Relaxed surfaces of KAgNaSbS4 (I-4)

Miller indices refer to the conventional cell with roughly a = 7.2 Å, c = 8.0 Å. A slab's termination, or an adsorbate's site, needn't be the most stable one. Unless it was free, the lattice is the bulk crystal's, which may come from another functional.

A (101) slab (6 Ag, 6 K, 6 Na, 24 S and 6 Sb atoms), relaxed in r2SCAN+rVV10 with the first 22 atoms held:
48
Lattice="7.0624 0 0 0 10.835 0 0 0 31.6279" pbc="T T F"
S 5.757 3.156 12.41
S 2.226 8.574 12.41
K 3.531 0.814 13.136
K 0 6.232 13.136
S 2.077 3.792 13.975
S 5.608 9.21 13.975
Ag 0 2.372 14.475
Ag 3.531 7.789 14.475
S 1.305 0.448 15.56
S 4.836 5.866 15.56
Sb 3.531 3.93 15.814
Sb 0 9.347 15.814
S 4.985 2.091 15.954
S 1.454 7.509 15.954
Na 3.531 0.07 17.153
Na 0 5.488 17.153
S 2.226 3.97 17.766
S 5.757 9.388 17.766
K 0 1.628 18.492
K 3.531 7.046 18.492
S 5.608 4.606 19.331
S 2.077 10.024 19.331
K 6.97 0.17 8.05
S 5.585 3.079 8.602
S 1.94 8.639 8.635
Ag 3.7 1.98 9.694
Ag 0.135 7.351 9.652
S 1.328 5.124 10.251
S 4.841 10.507 10.302
Sb 7.043 3.246 10.435
S 4.968 6.764 10.417
Sb 3.484 8.595 10.413
S 1.481 1.393 10.505
Na 3.566 4.768 11.783
Na 0.05 10.22 11.885
Ag 0.098 8.26 19.562
Ag 3.441 3.249 19.9
S 4.909 1.292 20.819
S 1.357 6.559 20.898
Sb 3.597 10.202 21.139
Sb 6.99 4.704 21.234
S 1.34 2.812 21.33
S 5.169 8.466 21.264
Na 0.147 10.729 21.675
Na 3.673 6.564 22.452
S 2.433 10.272 23.143
S 5.706 4.823 23.171
K 3.637 2.4 23.449

A (301) slab (5 Ag, 5 K, 5 Na, 20 S and 5 Sb atoms), relaxed in r2SCAN+rVV10 with the first 16 atoms held:
40
Lattice="7.0624 0 0 3.5312 12.8214 0 0 0 27.9825" pbc="T T F"
Na 3.531 11.879 12.222
S 2.077 4.088 12.306
S 8.517 8.292 12.552
K 3.531 1.032 12.788
S 4.836 6.635 12.88
Ag 7.062 3.007 13.354
S 5.757 10.756 13.413
Sb 3.531 4.982 13.92
Na 7.062 6.956 14.485
S 9.139 11.988 14.569
S 4.985 3.37 14.815
S 1.305 1.713 15.144
K 3.531 8.931 15.051
Ag 7.062 10.906 15.617
S 2.226 5.834 15.676
Sb 7.062 0.059 16.183
S 5.155 1.571 7.889
S 8.076 3.904 8.452
Ag 3.556 0.344 9.265
Sb 6.881 2.157 9.366
Na 3.407 3.312 9.576
S 5.54 8.992 10.049
S 1.31 0.496 10.227
K 6.993 5.939 10.58
S 8.39 11.507 10.659
S 5.647 2.909 11.261
Ag 3.615 8.516 11.454
Sb 7.022 9.898 11.606
Na 3.79 1.321 16.174
S 5.691 7.007 17.055
S 5.021 11.289 17.124
K 7.104 4.013 17.182
S 8.506 9.52 17.382
Ag 3.465 6.377 17.792
S 5.837 0.987 17.957
Sb 7.261 7.924 18.616
Na 3.895 9.212 18.746
K 7.32 11.726 19.298
S 8.754 6.333 19.481
S 6.123 8.993 20.321

A (001) slab (6 Ag, 6 K, 6 Na, 24 S and 6 Sb atoms), relaxed in r2SCAN+rVV10 with the first 20 atoms held:
48
Lattice="7.0624 0 0 0 14.1248 0 0 0 27.8855" pbc="T T F"
Na 3.531 0 11.888
Ag 0 3.531 11.888
Na 3.531 7.062 11.888
Ag 0 10.594 11.888
S 4.985 2.226 12.64
S 2.077 4.836 12.64
S 4.985 9.289 12.64
S 2.077 11.899 12.64
K 0 0 13.943
Sb 3.531 3.531 13.943
K 0 7.062 13.943
Sb 3.531 10.594 13.943
S 2.226 2.077 15.246
S 4.836 4.985 15.246
S 2.226 9.139 15.246
S 4.836 12.048 15.246
Ag 3.531 0 15.997
Na 0 3.531 15.997
Ag 3.531 7.062 15.997
Na 0 10.594 15.997
S 5.547 1.332 8.42
S 1.545 12.911 8.372
Ag 3.51 0.103 8.528
S 1.547 5.815 8.521
S 5.64 8.425 8.513
Na 6.883 3.788 8.813
Sb 0.029 7.141 9.696
Sb 0.009 14.111 9.685
K 3.473 10.365 9.824
K 3.446 3.715 9.975
S 1.289 1.531 10.932
S 5.784 5.542 10.966
S 5.782 12.677 11.007
S 1.265 8.447 11.252
S 1.41 5.832 16.684
S 5.633 8.352 16.683
S 1.529 12.796 16.962
S 5.542 1.25 17.059
K 3.549 10.28 17.963
K 3.454 3.894 18.106
Sb 6.99 7.023 18.11
Sb 0.073 14.116 18.288
Na 3.578 14.103 19.003
Ag 7.013 10.517 19.335
S 5.811 5.558 19.378
S 1.256 8.564 19.352
S 5.793 12.545 19.499
S 1.352 1.408 19.564
